Relaxed structures: Imma BaAg2(011) on P4/mmm NbIr(101)

2 cells of BaAg2(011) on 4 of NbIr(101), with [100] along [10-1]; the film is strained by −1.3% and −3.1% in the plane and +2.6% along its normal. The learned potential PET-MAD placed the film on the substrate, for up to three pairs of terminations. DFT then relaxed up to 6 Å on each side of the interface, with the rest of the substrate held and the rest of the film rigid, and the same atoms of each slab alone.

The interface (16 Ag, 8 Ba, 24 Ir and 24 Nb atoms), relaxed in r2SCAN+rVV10:
72
Lattice="0 4.7974 0 -11.4116 0 0 0 0 38.4" pbc="T T F"
Nb -8.558 0.374 7.352
Nb -5.705 0.374 7.352
Nb -2.852 0.374 7.352
Nb 0.001 0.374 7.352
Ir -9.981 2.772 7.544
Ir -7.128 2.772 7.544
Ir -4.275 2.772 7.544
Ir -1.422 2.772 7.544
Ir -9.985 0.454 9.573
Ir -7.132 0.454 9.573
Ir -4.279 0.454 9.573
Ir -1.427 0.454 9.573
Nb -8.56 2.817 9.796
Nb -5.707 2.817 9.796
Nb -2.854 2.817 9.796
Nb -0.001 2.817 9.796
Ir -9.985 2.107 12.017
Ir -7.132 2.107 12.017
Ir -4.279 2.107 12.017
Ir -1.426 2.107 12.017
Nb -8.559 4.505 12.017
Nb -5.706 4.505 12.017
Nb -2.853 4.505 12.017
Nb 0 4.505 12.017
Nb -8.559 1.404 14.311
Nb -5.706 1.404 14.311
Nb -2.853 1.404 14.311
Nb 0 1.404 14.311
Ir -9.985 3.803 14.311
Ir -7.132 3.803 14.311
Ir -4.279 3.803 14.311
Ir -1.426 3.803 14.311
Ir -4.289 0.647 16.6
Ir -1.42 0.648 16.595
Ir -9.982 0.675 16.609
Ir -7.134 0.664 16.596
Nb -5.697 3.033 16.622
Nb -2.867 3.02 16.629
Nb -0.01 3.041 16.633
Nb -8.557 3.054 16.618
Nb -8.558 0.178 18.841
Nb -2.871 4.741 18.779
Nb -5.732 0.021 18.871
Nb -11.382 0.114 18.877
Ir -4.294 2.369 18.914
Ir -1.42 2.396 18.864
Ir -9.985 2.542 18.905
Ir -7.152 2.523 18.855
Ag -0.36 3.526 21.229
Ag -6.093 1.375 21.252
Ag -4.804 3.763 21.431
Ag -10.513 1.14 21.484
Ba -2.605 1.35 21.811
Ba -8.305 3.56 21.884
Ag -3.581 3.723 24.022
Ag -9.289 1.272 24.059
Ba -5.885 1.285 24.81
Ba -0.188 3.731 24.789
Ag -2.543 1.329 25.239
Ag -8.25 3.684 25.263
Ba -9.01 1.312 27.512
Ba -3.304 3.71 27.512
Ag -0.992 1.316 27.612
Ag -6.698 3.714 27.612
Ag -5.634 1.317 28.645
Ag -11.34 3.715 28.645
Ag -3.135 1.314 29.949
Ag -8.841 3.712 29.949
Ag -7.705 1.312 30.614
Ag -2 3.711 30.614
Ba -11.144 1.312 31.085
Ba -5.439 3.711 31.085

The strained slab of Imma BaAg2(011) alone (16 Ag and 8 Ba atoms), relaxed in r2SCAN+rVV10:
24
Lattice="0 4.7974 0 -11.4116 0 0 0 0 23.04" pbc="T T F"
Ba -3.609 1.42 6.742
Ba -9.315 3.819 6.742
Ag -7.035 1.42 7.17
Ag -1.329 3.818 7.17
Ag -0.213 1.42 7.877
Ag -5.919 3.818 7.877
Ag -9.123 1.421 9.168
Ag -3.417 3.82 9.168
Ba -5.771 1.421 10.322
Ag -2.377 1.421 10.253
Ag -8.083 3.82 10.253
Ba -0.065 3.82 10.322
Ba -8.994 1.42 12.713
Ba -3.288 3.819 12.713
Ag -0.976 1.424 12.812
Ag -6.682 3.822 12.812
Ag -5.618 1.425 13.845
Ag -11.324 3.823 13.845
Ag -3.119 1.422 15.149
Ag -8.825 3.821 15.149
Ag -7.689 1.42 15.814
Ag -1.983 3.819 15.814
Ba -11.128 1.42 16.285
Ba -5.423 3.819 16.285
